Relaxed surfaces of CsYHgS3 (Cmcm)

Miller indices refer to the conventional cell with roughly a = 4.2 Å, b = 15.9 Å, c = 10.8 Å. A slab's termination, or an adsorbate's site, needn't be the most stable one. Unless it was free, the lattice is the bulk crystal's, which may come from another functional.

A (130) slab (12 Cs, 12 Hg, 36 S and 12 Y atoms), relaxed in r2SCAN+rVV10 with the first 24 atoms held:
72
Lattice="9.7201 0 0 0 10.5514 0 0 0 34.3506" pbc="T T F"
Hg 1.461 2.638 14.517
Cs 5.215 2.638 14.93
S 8.628 2.638 15.069
S 2.254 0.409 15.154
S 2.254 4.866 15.154
Y 9.282 0 15.594
Y 9.282 5.276 15.594
S 6.59 5.685 16.034
S 6.59 10.142 16.034
S 0.216 7.914 16.119
Cs 3.629 7.914 16.258
Hg 7.383 7.914 16.67
Hg 8.641 2.638 17.68
Cs 2.675 2.638 18.093
S 6.089 2.638 18.232
S 9.434 0.409 18.317
S 9.434 4.866 18.317
Y 6.742 0 18.757
Y 6.742 5.276 18.757
S 4.051 5.685 19.197
S 4.051 10.142 19.197
S 7.396 7.914 19.282
Cs 1.089 7.914 19.421
Hg 4.844 7.914 19.834
Cs 0.793 2.638 8.345
Hg 6.946 2.638 8.254
S 7.252 0.326 8.443
S 7.252 4.949 8.443
S 4.14 2.638 8.65
Y 4.777 0.004 9.412
Y 4.777 5.272 9.412
S 5.293 7.914 9.428
Cs 8.785 7.914 9.5
S 2.038 5.612 9.649
S 2.038 10.215 9.649
Hg 2.746 7.914 9.996
Hg 3.988 2.638 11.217
Cs 7.798 2.638 11.753
S 1.473 2.638 11.855
S 4.862 0.438 12.028
S 4.862 4.837 12.028
Y 2.107 5.3 12.41
Y 2.107 10.527 12.41
S 9.131 5.674 12.834
S 2.774 7.914 12.844
S 9.131 10.153 12.834
Cs 6.216 7.914 12.977
Hg 0.222 7.914 13.426
Hg 6.082 2.638 20.925
Cs 0.088 2.638 21.374
S 6.893 0.398 21.517
S 3.53 2.638 21.507
S 6.893 4.878 21.517
Y 4.198 0.024 21.941
Y 4.198 5.251 21.941
S 1.442 5.714 22.323
S 1.442 10.113 22.323
S 4.831 7.914 22.495
Cs 8.226 7.914 22.597
Hg 2.317 7.914 23.133
Hg 3.559 2.638 24.355
S 4.266 0.336 24.702
S 4.266 4.939 24.702
S 1.011 2.638 24.922
Cs 7.24 2.638 24.85
Y 1.527 5.28 24.939
Y 1.527 10.547 24.939
S 2.165 7.914 25.7
S 8.772 5.602 25.907
S 8.772 10.225 25.907
Cs 5.512 7.914 26.005
Hg 9.078 7.914 26.097
